Relaxed structures from a DFT study of these cases:
- an O vacancy with 2 N in place of 2 O beside it near the interface of amorphous HfO2 on amorphous InGa3Zn2O8
- an O vacancy near the interface of amorphous HfO2 on amorphous InGa3Zn2O8

They can include metastable forms and reference structures, such as a clean host or a free molecule. Learned potentials proposed many of the starting structures, and made any amorphous part.

A periodic cell (Ga30Hf40In10N2O157Zn20, charge +2), relaxed in r2SCAN:
259
Lattice="11 0 0 0 11 0 0 0 25.96" pbc="T T T"
O 6.3 8.399 0.007
Ga 0.845 4.937 0.182
O 0.6 1.452 0.493
Ga 1.811 9.408 0.568
O 4.373 10.972 0.662
O 4.515 5.764 0.761
O 0.535 8.1 0.827
Zn 4.829 1.879 0.948
O 3.436 8.482 0.928
O 10.258 5.882 0.965
In 9.696 2.458 1.08
O 7.69 9.983 1.342
O 1.825 5.622 1.652
O 7.202 5.872 1.721
Zn 7.288 0.862 1.776
Zn 7.11 7.98 1.788
In 9.778 9.853 1.866
O 1.009 10.402 1.946
Zn 5.714 4.59 2.049
O 3.195 1.999 2.096
Ga 4.537 9.791 2.116
Ga 1.414 1.342 2.199
O 6.211 2.637 2.16
Zn 2.679 3.878 2.303
Ga 0.47 6.84 2.294
O 9.075 7.821 2.348
O 9.336 0.897 2.508
O 8.893 3.706 2.542
Ga 8.922 5.578 2.543
In 3.46 6.83 2.456
O 0.816 3.171 2.588
O 5.287 8.109 2.833
O 5.796 0.073 3.042
O 1.672 7.889 3.229
O 4.129 4.793 3.306
O 3.336 10.212 3.457
Zn 7.535 2.917 3.637
O 10.605 5.805 3.585
Zn 4.101 1.067 3.658
Ga 1.488 9.714 3.723
O 10.299 9.666 4.046
O 1.147 0.761 4.069
Ga 0.346 4.176 4.085
O 8.164 6.055 4.276
In 10.059 0.821 4.547
In 9.08 7.935 4.507
Ga 6.734 10.633 4.542
O 3.636 6.929 4.707
Ga 5.516 7.837 4.694
O 7.129 8.869 4.733
O 8.008 0.946 5.019
O 10.312 2.974 5.064
O 6.631 3.583 5.142
Ga 3.622 5.046 5.099
O 3.662 2.062 5.186
O 1.792 4.707 5.177
Ga 7.291 5.206 5.612
O 1.672 9.416 5.604
O 5.891 6.375 5.743
Ga 2.792 8.033 5.918
In 1.956 1.167 5.969
O 5.837 0.21 6.051
Zn 5.095 2.828 6.166
O 4.575 8.688 6.305
O 9.818 7.791 6.451
O 10.8 0.288 6.604
Zn 0.008 9.28 6.628
Ga 7.431 1.056 6.841
O 4.051 4.464 6.84
Ga 10.463 3.241 6.87
Zn 1.646 5.195 7.147
Ga 4.717 10.318 7.187
O 1.175 2.614 7.271
O 8.105 5.2 7.288
O 3.036 0.075 7.426
O 10.748 4.961 7.394
O 2.08 7.164 7.358
Zn 5.588 7.245 7.411
O 9.091 2.227 7.626
O 6.299 2.297 7.615
Ga 9.55 6.378 7.588
O 8.258 10.682 7.858
Ga 9.893 0.505 8.257
O 7.152 7.693 8.417
In 7.686 3.587 8.653
O 0.319 9.715 8.686
O 5.707 10.42 8.734
Ga 4.264 4.572 8.763
Ga 2.126 10.223 8.81
Zn 1.939 2.31 8.936
O 4.51 6.55 8.856
Ga 7.374 9.415 8.993
Ga 2.754 7.203 9.12
O 2.384 5.213 9.199
Zn 5.467 1.451 9.312
O 3.854 2.76 9.278
O 10.042 6.928 9.298
O 3.454 9.042 9.251
O 6.022 4.582 9.584
O 2.024 0.556 10.039
O 9.921 0.928 10.081
O 7.185 1.972 10.099
Ga 10.693 8.538 10.063
In 6.314 6.637 10.166
O 8.879 9.315 10.283
O 8.778 4.178 10.397
O 1.483 7.695 10.441
O 1.093 2.905 10.589
Ga 4.623 9.821 10.569
O 6.235 8.859 10.734
Ga 1.582 4.702 10.799
Ga 9.512 5.865 10.761
O 4.785 0.6 10.974
Zn 0.495 0.25 11.116
Ga 8.326 0.936 11.081
In 3.288 1.994 11.322
O 8.076 6.832 11.368
Zn 7.155 3.497 11.471
N 0 5.25 11.702
In 10.327 3.047 11.806
O 3.099 4.09 11.797
O 4.951 6.639 11.767
Ga 7.837 8.786 11.797
O 0.223 9.303 11.93
Ga 1.917 8.265 12.218
O 3.657 9.144 12.15
O 7.695 10.724 12.308
O 8.431 2.245 12.494
Ga 4.439 5.081 12.492
O 10.92 1.072 12.742
O 5.89 3.966 12.746
O 2.772 0.963 13.035
O 2.257 6.566 13.02
Zn 5.404 8.011 13.03
O 7.275 8.292 13.474
Zn 10.355 10.263 13.467
O 0.709 3.462 13.553
Hf 0.642 5.437 13.737
Zn 3.383 10.221 13.744
Hf 7.351 0.757 14.121
Hf 1.341 1.683 14.217
O 9.973 6.561 14.236
O 1.992 8.673 14.3
O 4.461 5.398 14.382
Zn 8.056 6.869 14.479
O 5.649 2.066 14.685
O 8.897 10.611 14.744
Hf 5.894 4.057 14.865
O 7.69 4.905 14.936
Hf 3.213 7.007 14.882
O 4.87 8.161 14.9
O 0.502 10.891 15.096
O 8.364 2.089 15.333
O 6.065 10.672 15.277
O 1.899 5.527 15.444
N 10.298 5.645 15.37
O 2.815 2.386 15.509
O 3.262 10.623 15.612
O 0.077 2.287 15.79
Hf 9.247 3.891 15.939
Hf 4.534 1.084 16.11
Hf 9.82 0.791 16.162
O 7.73 7.572 16.33
Hf 1.453 9.481 16.256
Hf 6.134 8.915 16.452
O 2.594 7.711 16.718
O 10.902 8.038 16.676
O 5.662 4.128 16.901
Hf 0.712 6.18 17.026
Hf 1.794 3.059 17.169
O 10.975 4.17 17.165
O 5.328 7.265 17.522
O 10.278 10.372 17.528
O 5.926 1.302 17.582
O 8.414 4.436 17.6
O 7.583 9.81 17.737
Hf 6.797 5.826 17.839
Hf 9.131 8.47 17.753
O 9.437 1.88 17.911
O 3.52 2.035 17.894
O 2.223 10.12 17.946
O 5.01 9.77 17.993
O 2.196 4.866 18.086
O 1.04 1.803 18.526
Hf 3.619 8.207 18.513
Hf 5.317 2.979 18.746
O 8.19 6.949 18.805
O 10.737 5.856 18.914
Hf 10.047 3.714 18.988
O 1.623 7.639 19.087
Hf 6.383 0.02 19.19
Hf 10.059 0.455 19.278
Hf 2.679 0.585 19.34
O 6.002 4.95 19.393
O 10.095 8.529 19.552
O 3.793 6.576 19.727
O 6.912 2.227 19.767
Hf 1.744 5.723 19.941
O 4.644 0.999 19.974
O 8.325 10.864 20.097
O 8.781 4.597 20.22
O 3.255 9.543 20.156
O 0.774 10.88 20.213
O 0.669 3.968 20.348
O 4.255 3.5 20.426
O 9.867 2.127 20.482
Hf 9.451 6.566 20.486
Hf 0.931 8.863 20.587
O 6.126 9.812 20.921
O 2.366 1.707 21.134
Hf 4.709 5.4 21.193
Hf 7.597 3.316 21.325
O 0.375 6.871 21.319
O 8.065 7.755 21.371
Hf 0.554 2.342 21.585
O 2.62 5.627 21.762
Hf 8.058 9.701 21.822
Hf 4.367 9.116 21.897
O 10.243 9.56 21.94
Hf 4.223 2.08 21.998
O 6.615 4.96 21.974
O 5.284 7.24 22.049
O 2.281 8.496 22.18
O 4.226 0.036 22.54
O 6.237 2.189 22.505
O 9.111 5.72 22.459
O 8.718 2.855 22.949
O 4.228 4.024 22.901
Hf 7.219 6.728 22.964
Hf 1.629 6.821 23.102
O 0.501 3.524 23.18
O 0.417 0.992 23.278
O 7.162 8.77 23.499
O 8.636 10.829 23.505
Hf 10.62 10.214 23.761
Hf 9.653 4.432 23.894
O 0.314 8.276 23.984
O 4.251 8.981 24.049
O 3.169 1.794 24.055
Hf 7.125 2.225 24.412
O 3.101 6.387 24.424
O 0.297 5.855 24.518
O 5.785 5.986 24.485
Hf 3.928 10.928 24.577
O 6.07 0.367 24.679
Hf 1.274 2.217 24.728
O 8.477 6.613 24.725
Hf 4.144 4.511 24.792
O 1.917 10.418 25.013
O 8.042 3.957 25.081
Hf 7.473 9.997 25.175
O 5.444 3.045 25.401
Hf 10.175 7.424 25.415
Hf 4.628 7.498 25.37
O 9.576 9.464 25.517
O 10.673 3.554 25.559
O 2.337 3.866 25.571
Zn 7.21 5.522 25.816
O 8.196 1.3 25.913

A periodic cell (Ga30Hf40In10N2O157Zn20, charge +3, net moment 1 μB), relaxed in r2SCAN:
259
Lattice="11 0 0 0 11 0 0 0 25.96" pbc="T T T"
O 6.301 8.394 0.031
Ga 0.855 4.822 0.198
O 0.599 1.312 0.397
Ga 1.802 9.348 0.553
O 4.522 5.727 0.733
O 4.293 10.979 0.656
O 0.438 8.119 0.877
O 3.437 8.441 0.898
Zn 4.744 1.889 0.972
O 10.26 5.836 0.961
In 9.739 2.411 1.108
O 7.64 9.967 1.292
Zn 7.233 0.855 1.704
O 1.831 5.511 1.663
O 7.183 5.848 1.692
Zn 7.074 7.918 1.764
In 9.831 9.777 1.798
O 1.085 10.375 1.948
Ga 1.411 1.295 2.135
O 6.219 2.6 2.135
Zn 5.709 4.558 2.074
Ga 4.501 9.763 2.08
O 3.16 2.028 2.175
Ga 0.526 6.767 2.274
O 8.949 7.818 2.315
O 9.292 0.794 2.448
O 0.586 3.035 2.386
O 8.878 3.696 2.548
Ga 8.897 5.579 2.525
In 3.479 6.756 2.457
Zn 2.633 3.84 2.703
O 5.25 8.075 2.833
O 5.8 0.06 2.967
O 1.73 7.853 3.149
O 4.25 4.892 3.37
O 3.379 10.155 3.493
Zn 7.554 2.84 3.644
O 10.58 5.805 3.554
Zn 4.065 1.007 3.698
Ga 1.524 9.661 3.727
Ga 0.172 4.074 3.896
O 10.316 9.613 3.957
O 1.164 0.753 4.06
O 8.161 6.049 4.264
In 10.08 0.765 4.497
In 9.052 7.945 4.49
Ga 6.752 10.648 4.474
O 1.903 4.295 4.561
Ga 5.451 7.88 4.696
O 7.1 8.885 4.696
O 8.021 0.983 4.925
O 3.487 6.907 4.858
O 10.245 2.946 5.017
O 6.605 3.546 5.105
O 3.669 1.976 5.248
Ga 3.483 5.056 5.156
Ga 7.206 5.189 5.535
O 1.63 9.35 5.591
O 5.882 6.43 5.704
O 5.866 0.26 5.968
In 1.896 1.237 6.004
Ga 2.775 8.05 6.092
Zn 5.061 2.876 6.15
O 4.582 8.71 6.327
O 9.741 7.904 6.452
O 10.807 0.312 6.563
Zn 0.025 9.313 6.692
Ga 7.451 1.129 6.759
Ga 10.435 3.39 6.787
O 4.074 4.506 6.831
Ga 4.746 10.394 7.108
O 10.52 5.146 7.24
O 1.042 2.637 7.315
O 7.918 5.201 7.261
O 3.045 0.055 7.407
Zn 5.671 7.259 7.389
O 6.286 2.318 7.584
O 9.071 2.316 7.553
Ga 9.105 6.616 7.604
O 2.046 7.465 7.681
O 8.299 10.774 7.782
Zn 0.944 5.916 8.127
Ga 9.912 0.648 8.2
O 7.404 7.656 8.23
In 7.668 3.61 8.646
O 5.763 10.399 8.628
Ga 4.232 4.675 8.729
O 0.417 9.8 8.691
Ga 7.446 9.433 8.846
O 4.561 6.677 8.861
Ga 2.209 10.359 8.893
Zn 1.822 2.601 8.988
Zn 5.459 1.527 9.195
O 3.769 2.899 9.227
O 10.209 6.878 9.184
Ga 2.871 7.418 9.409
O 2.397 5.468 9.476
O 5.994 4.62 9.589
O 3.453 9.197 9.592
O 1.948 0.782 10.005
O 9.937 1.025 10.048
Ga 10.719 8.609 9.98
O 7.171 2.043 10.092
O 8.957 9.337 10.1
In 6.337 6.649 10.156
O 8.847 4.142 10.378
O 6.444 8.847 10.501
O 1.363 7.758 10.619
O 1.118 3.185 10.714
Ga 9.567 5.828 10.658
Ga 4.875 9.899 10.668
O 4.841 0.722 10.812
Ga 8.32 0.967 11.011
Zn 0.49 0.24 11.098
Ga 1.825 4.919 11.184
O 8.164 6.839 11.158
In 3.318 2.016 11.261
Zn 7.215 3.509 11.512
Ga 7.995 8.78 11.648
N 10.977 5.211 11.74
O 5.087 6.672 11.838
In 10.363 2.959 11.886
O 3.339 4.044 11.863
O 10.979 9.445 11.867
O 7.766 10.72 12.242
O 4.542 9.366 12.39
O 8.444 2.207 12.49
Ga 4.679 5.07 12.51
Ga 1.11 7.995 12.518
O 10.987 1.092 12.75
O 2.813 0.942 12.943
O 6.151 4.059 12.941
O 2.149 6.335 12.896
Zn 5.735 8.044 13.145
O 10.554 7.16 13.359
O 7.651 8.248 13.359
Zn 10.149 10.346 13.396
Zn 3.465 10.192 13.619
O 0.591 3.378 13.746
Hf 0.523 5.367 13.906
Hf 7.356 0.775 14.089
O 2.054 8.623 14.073
Hf 1.457 1.543 14.258
O 4.324 5.318 14.367
Zn 8.915 7.325 14.493
O 5.713 2.014 14.723
Hf 3.224 7.003 14.74
O 8.806 10.619 14.792
O 4.956 8 14.935
O 0.406 10.707 14.947
Hf 5.658 4.003 15.039
O 6.044 10.609 15.237
O 8.51 2.129 15.266
O 1.807 5.628 15.432
N 10.095 5.674 15.436
O 2.999 2.468 15.462
O 3.091 10.71 15.46
O 7.299 4.986 15.585
O 0.505 1.879 16.044
Hf 8.993 3.966 16.026
Hf 4.547 0.985 16.106
O 7.972 7.805 16.119
Hf 9.873 0.751 16.156
Hf 1.47 9.452 16.197
Hf 6.185 8.858 16.407
O 2.705 7.767 16.594
O 10.936 8.004 16.653
O 5.365 3.951 17.036
O 10.917 4.06 17.003
Hf 0.651 6.123 17.069
Hf 1.857 2.954 17.174
O 5.46 7.193 17.529
O 10.211 10.315 17.515
O 5.928 1.211 17.586
Hf 9.125 8.437 17.746
O 8.38 4.226 17.817
Hf 6.771 5.638 17.825
O 7.523 9.702 17.839
O 3.471 1.835 17.881
O 9.477 1.802 17.887
O 4.937 9.722 17.863
O 2.121 10.124 17.893
O 2.135 4.808 18.034
Hf 3.662 8.101 18.445
O 1.023 1.871 18.702
O 8.209 6.816 18.679
Hf 5.263 2.827 18.811
O 10.733 5.72 18.892
Hf 10.129 3.605 18.975
O 1.64 7.517 18.985
Hf 6.393 10.936 19.192
Hf 10.066 0.397 19.275
Hf 2.655 0.498 19.352
O 6.046 4.769 19.43
O 10.118 8.396 19.541
O 3.825 6.457 19.666
O 6.905 2.08 19.789
Hf 1.78 5.632 19.935
O 4.623 0.92 19.972
O 3.253 9.426 20.084
O 8.348 10.781 20.094
O 0.761 10.77 20.195
O 8.879 4.485 20.285
O 4.166 3.425 20.433
O 0.707 3.925 20.398
O 9.853 2.052 20.484
Hf 9.452 6.472 20.463
Hf 0.947 8.754 20.528
O 6.125 9.723 20.888
O 2.368 1.572 21.169
Hf 4.729 5.314 21.187
Hf 7.608 3.23 21.29
O 0.397 6.775 21.272
O 8.042 7.66 21.311
Hf 0.565 2.258 21.55
O 2.659 5.591 21.756
Hf 8.081 9.606 21.783
Hf 4.367 9.033 21.864
O 10.251 9.444 21.926
Hf 4.203 2.003 22.017
O 6.636 4.882 21.976
O 5.285 7.163 22.014
O 2.276 8.425 22.146
O 6.221 2.128 22.506
O 9.13 5.703 22.492
O 4.234 10.948 22.521
O 8.694 2.781 22.94
O 4.237 3.964 22.907
Hf 7.224 6.654 22.946
O 0.479 3.444 23.148
Hf 1.621 6.752 23.088
O 0.416 0.911 23.238
O 7.145 8.706 23.461
O 8.648 10.749 23.463
Hf 10.646 10.131 23.736
Hf 9.668 4.337 23.862
O 3.166 1.704 24.024
O 0.325 8.193 23.985
O 4.277 8.905 24.019
Hf 7.082 2.189 24.397
O 3.093 6.353 24.425
O 0.299 5.775 24.524
O 5.787 5.954 24.465
Hf 3.91 10.846 24.555
O 6.058 0.307 24.67
Hf 1.263 2.148 24.682
O 8.437 6.622 24.746
Hf 4.124 4.463 24.794
O 1.911 10.291 24.956
O 8.034 3.909 25.057
Hf 7.482 9.951 25.083
O 5.419 2.995 25.401
Hf 10.169 7.336 25.399
Hf 4.62 7.435 25.351
O 10.661 3.477 25.538
O 2.32 3.797 25.485
O 9.568 9.417 25.499
Zn 7.201 5.459 25.793
O 8.165 1.241 25.916

A periodic cell (Ga30Hf40In10N2O157Zn20, charge +3, net moment 1 μB), relaxed in r2SCAN:
259
Lattice="11 0 0 0 11 0 0 0 25.96" pbc="T T T"
O 6.315 8.407 0.038
Ga 0.87 4.834 0.203
O 0.613 1.317 0.395
Ga 1.816 9.354 0.56
O 4.532 5.738 0.742
O 4.302 10.985 0.665
O 0.457 8.121 0.885
O 3.45 8.45 0.909
Zn 4.76 1.894 0.984
O 10.279 5.844 0.962
In 9.752 2.42 1.114
O 7.665 9.967 1.309
Zn 7.255 0.858 1.718
O 1.846 5.516 1.672
O 7.194 5.857 1.702
Zn 7.09 7.931 1.772
In 9.845 9.78 1.811
O 1.095 10.381 1.952
Ga 1.422 1.3 2.137
O 6.236 2.604 2.144
Zn 5.725 4.562 2.083
Ga 4.514 9.769 2.09
O 3.171 2.032 2.181
Ga 0.54 6.771 2.283
O 8.964 7.812 2.33
O 0.594 3.037 2.39
O 9.309 0.803 2.456
Ga 8.908 5.59 2.537
In 3.492 6.76 2.471
O 8.889 3.706 2.553
Zn 2.642 3.844 2.706
O 5.262 8.079 2.842
O 5.813 0.063 2.971
O 1.743 7.86 3.158
O 4.263 4.888 3.374
O 3.391 10.163 3.5
O 10.593 5.808 3.56
Zn 4.077 1.015 3.706
Zn 7.571 2.848 3.655
Ga 1.537 9.669 3.732
Ga 0.179 4.074 3.904
O 10.326 9.615 3.964
O 1.177 0.757 4.065
O 8.176 6.045 4.283
In 10.093 0.768 4.505
In 9.064 7.946 4.504
Ga 6.764 10.652 4.48
O 1.912 4.29 4.564
Ga 5.469 7.88 4.702
O 7.114 8.889 4.702
O 8.035 0.984 4.932
O 3.497 6.899 4.858
O 10.247 2.948 5.022
O 6.619 3.542 5.12
Ga 3.494 5.048 5.16
O 3.682 1.985 5.255
Ga 7.218 5.185 5.555
O 1.639 9.351 5.593
O 5.896 6.431 5.713
O 5.875 0.268 5.968
In 1.907 1.247 6.007
Ga 2.78 8.046 6.085
Zn 5.075 2.875 6.17
O 4.587 8.708 6.321
O 9.746 7.906 6.467
O 10.819 0.315 6.567
Zn 0.035 9.314 6.696
Ga 7.468 1.131 6.766
Ga 10.432 3.388 6.794
O 4.087 4.509 6.835
Ga 4.752 10.392 7.099
O 10.523 5.149 7.226
O 1.047 2.645 7.314
O 7.924 5.188 7.283
O 3.053 0.054 7.404
Zn 5.665 7.256 7.398
O 6.301 2.31 7.601
O 9.079 2.315 7.575
Ga 9.109 6.608 7.611
O 2.044 7.464 7.671
O 8.311 10.774 7.79
Zn 0.947 5.907 8.122
Ga 9.927 0.641 8.211
O 7.405 7.648 8.235
O 5.773 10.381 8.614
In 7.664 3.604 8.687
Ga 4.232 4.671 8.736
O 0.421 9.806 8.694
Ga 7.451 9.426 8.845
O 4.561 6.683 8.874
Ga 2.218 10.363 8.894
Zn 1.825 2.596 8.986
Zn 5.489 1.487 9.193
O 3.776 2.883 9.205
O 10.206 6.862 9.193
Ga 2.865 7.417 9.396
O 2.394 5.467 9.464
O 5.983 4.619 9.587
O 3.452 9.191 9.592
O 1.962 0.782 10.012
Ga 10.714 8.601 9.972
O 9.96 1.022 10.062
O 7.17 2.034 10.133
O 8.958 9.338 10.093
In 6.354 6.639 10.154
O 8.799 4.143 10.428
O 6.45 8.842 10.509
O 1.357 7.756 10.607
O 1.127 3.191 10.702
Ga 9.563 5.812 10.674
Ga 4.872 9.872 10.681
O 4.849 0.691 10.798
Ga 8.342 0.958 11.015
Zn 0.51 0.223 11.102
In 3.363 2.037 11.235
Ga 1.838 4.929 11.184
O 8.178 6.85 11.167
Zn 7.214 3.473 11.611
N 10.976 5.174 11.738
Ga 8.007 8.78 11.653
O 3.366 4.065 11.812
In 10.425 2.928 11.928
O 5.173 6.616 11.875
O 10.968 9.44 11.861
O 7.802 10.713 12.254
O 4.529 9.314 12.395
O 8.505 2.179 12.514
Ga 4.725 5.022 12.537
Ga 1.101 7.99 12.506
O 0.09 1.071 12.785
O 2.934 0.984 12.94
O 2.13 6.333 12.87
O 6.036 3.85 13.028
Zn 5.761 8.015 13.15
O 10.559 7.148 13.346
O 7.674 8.255 13.373
Zn 10.164 10.345 13.405
Zn 3.467 10.187 13.608
O 0.725 3.353 13.747
Hf 0.52 5.332 13.888
O 2.045 8.64 14.049
Hf 7.407 0.782 14.102
Hf 1.581 1.493 14.277
O 4.248 5.309 14.345
Zn 8.944 7.322 14.487
Hf 3.2 7.018 14.714
O 8.835 10.631 14.828
O 5.788 1.898 14.883
O 4.966 7.947 14.93
O 0.402 10.697 14.947
Hf 5.285 3.817 15.176
O 6.095 10.514 15.193
O 8.598 2.131 15.255
N 10.013 5.627 15.359
O 1.768 5.674 15.417
O 2.978 10.826 15.403
O 3.225 2.62 15.499
O 7.039 4.867 15.66
Hf 8.809 4.009 15.98
Hf 9.949 0.791 16.148
O 0.679 1.827 16.082
O 7.996 7.775 16.124
Hf 4.658 0.729 16.231
Hf 1.428 9.439 16.221
Hf 6.202 8.804 16.369
O 2.717 7.816 16.563
O 10.907 7.963 16.659
O 10.85 4.019 16.951
Hf 0.54 6.039 17.017
Hf 1.947 2.94 17.2
O 5.209 4.006 17.18
O 10.215 10.31 17.499
O 5.459 7.256 17.6
O 4.816 9.851 17.552
O 6.028 1.234 17.65
O 8.34 4.229 17.827
Hf 6.708 5.617 17.848
Hf 9.099 8.433 17.771
O 3.507 1.765 17.905
O 9.516 1.791 17.894
O 7.466 9.659 17.897
O 2.116 10.102 17.909
O 2.08 4.82 18
Hf 3.639 8.146 18.417
O 1.065 1.857 18.726
O 8.189 6.803 18.687
Hf 5.273 2.81 18.87
Hf 10.125 3.602 18.946
O 10.722 5.729 18.884
O 1.66 7.567 19.026
Hf 6.51 0.008 19.268
Hf 10.145 0.407 19.268
Hf 2.701 0.476 19.379
O 6.082 4.744 19.499
O 3.818 6.437 19.63
O 10.102 8.395 19.557
O 6.958 2.083 19.845
Hf 1.785 5.663 19.91
O 4.682 0.932 20
O 3.402 9.456 20.048
O 8.426 10.795 20.114
O 0.812 10.749 20.211
O 8.897 4.476 20.284
O 0.725 3.942 20.37
O 9.903 2.051 20.477
O 4.16 3.428 20.458
Hf 9.441 6.46 20.462
Hf 0.909 8.744 20.557
O 6.188 9.761 20.915
O 2.398 1.563 21.179
Hf 4.722 5.333 21.188
Hf 7.615 3.277 21.326
O 0.387 6.767 21.283
O 8.063 7.668 21.333
Hf 0.602 2.293 21.534
O 2.66 5.602 21.743
Hf 8.128 9.613 21.81
Hf 4.411 9.052 21.863
O 6.624 4.903 22.015
O 5.299 7.181 22.004
O 10.282 9.444 21.952
Hf 4.216 2.019 22.052
O 2.309 8.428 22.108
O 6.228 2.152 22.534
O 9.118 5.688 22.492
O 4.261 10.96 22.536
O 4.234 3.984 22.923
O 8.705 2.792 22.957
Hf 7.234 6.667 22.961
O 0.492 3.461 23.146
Hf 1.647 6.763 23.086
O 0.441 0.927 23.236
O 7.166 8.724 23.474
O 8.684 10.757 23.484
Hf 10.688 10.149 23.762
Hf 9.683 4.347 23.873
O 3.182 1.71 24.038
O 0.365 8.206 23.993
O 4.289 8.911 24.025
Hf 7.095 2.202 24.418
O 3.111 6.365 24.426
O 0.318 5.784 24.52
O 5.803 5.973 24.48
Hf 3.926 10.849 24.566
O 6.076 0.315 24.686
Hf 1.274 2.162 24.683
Hf 4.138 4.478 24.811
O 8.461 6.632 24.75
O 1.918 10.296 24.959
O 8.053 3.918 25.078
Hf 7.507 9.965 25.1
O 5.432 3.008 25.416
Hf 10.197 7.345 25.401
Hf 4.634 7.45 25.365
O 10.679 3.485 25.543
O 2.334 3.81 25.491
O 9.598 9.425 25.512
Zn 7.223 5.474 25.802
O 8.183 1.243 25.926
